Trigonal AsAt3 from first principles

The starting structure is a guess, made by putting other elements into another crystal's structure, with its cell estimated from like compounds, by learned potentials and a fit to DFT's volumes.

Method
We optimised the atoms and lattice with plane-wave rev-vdW-DF2 in VASP, keeping the symmetry. For comparison we relaxed it with the hybrid HSE06+D3(BJ) (VASP) and the machine-learned potential PET-MAD-S 1.6+D3(BJ).

Computing times, on virtual CPUs of a shared Intel Xeon server
Method | k-points | One run
rev-vdW-DF2 (VASP) | 4×4×4 | 3 min on 1 CPU
r2SCAN+D3(BJ) (VASP) | 4×4×4 | 2.2 min on 2 CPUs
DD-r2SCANH (VASP) | 2×2×2 | 78 s on 2 CPUs
HSE06+D3(BJ) (VASP) | 2×2×2 | 3.9 min on 2 CPUs
PET-MAD-S 1.6+D3(BJ) | n/a | under 1 s on 1 CPU
One run is the wall time to compute the 8-atom cell from scratch, at fixed geometry with those k-points, plus any analysis of its bands, orbitals and charges, which differs between methods. One run of DD-r2SCANH (VASP) leaves out the run for its permittivity. Semilocal runs correct the energies, forces and stresses of HSE06+D3(BJ) (VASP) for a coarse k-mesh, and a single run's time leaves them out.

Spin-orbit coupling splits the 6p bands of At by 2 eV or more, so the gaps, masses and densities of states of a method without it are rough. HSE06+D3(BJ) (VASP): In tests on layered crystals, this functional made a layer's own lattice about 1% too small, and put the layers about 3% too close. The HSE06+D3(BJ) k-mesh is coarse, which can put its gap about 0.05 eV off.

Structure
The crystal is trigonal, R-3 (No. 148, hexagonal axes), with a = 7.315 Å, c = 20.414 Å. Its sites are As 6c (0, 0, 0.1697); At 18f (0.3358, 0.0072, 0.0814).

Stability
At 0 K, rev-vdW-DF2 finds no imaginary vibration at the zone centre.

Properties
Property | Method and value
Band gap (eV) | rev-vdW-DF2 gives 1.43, HSE06+D3(BJ) gives 2.00
Formation energy (eV/atom) | rev-vdW-DF2 gives −0.312, HSE06+D3(BJ) gives −0.392, PET-MAD-S 1.6+D3(BJ) gives −0.313
Volume per atom (Å³) | rev-vdW-DF2 gives 39.42, HSE06+D3(BJ) gives 36.58, PET-MAD-S 1.6+D3(BJ) gives 42.39
Bulk modulus (GPa) | rev-vdW-DF2 gives 15, PET-MAD-S 1.6+D3(BJ) gives 10
Harmonic-mean electron mass (m_e) | HSE06+D3(BJ) gives 0.234

In rev-vdW-DF2 the gap is nearly direct; the valence edge is mainly At p; the conduction edge is mainly As p and At p. VdW-DF2 in the program VASP disagrees on the harmonic-mean electron mass, giving 0.415 m_e.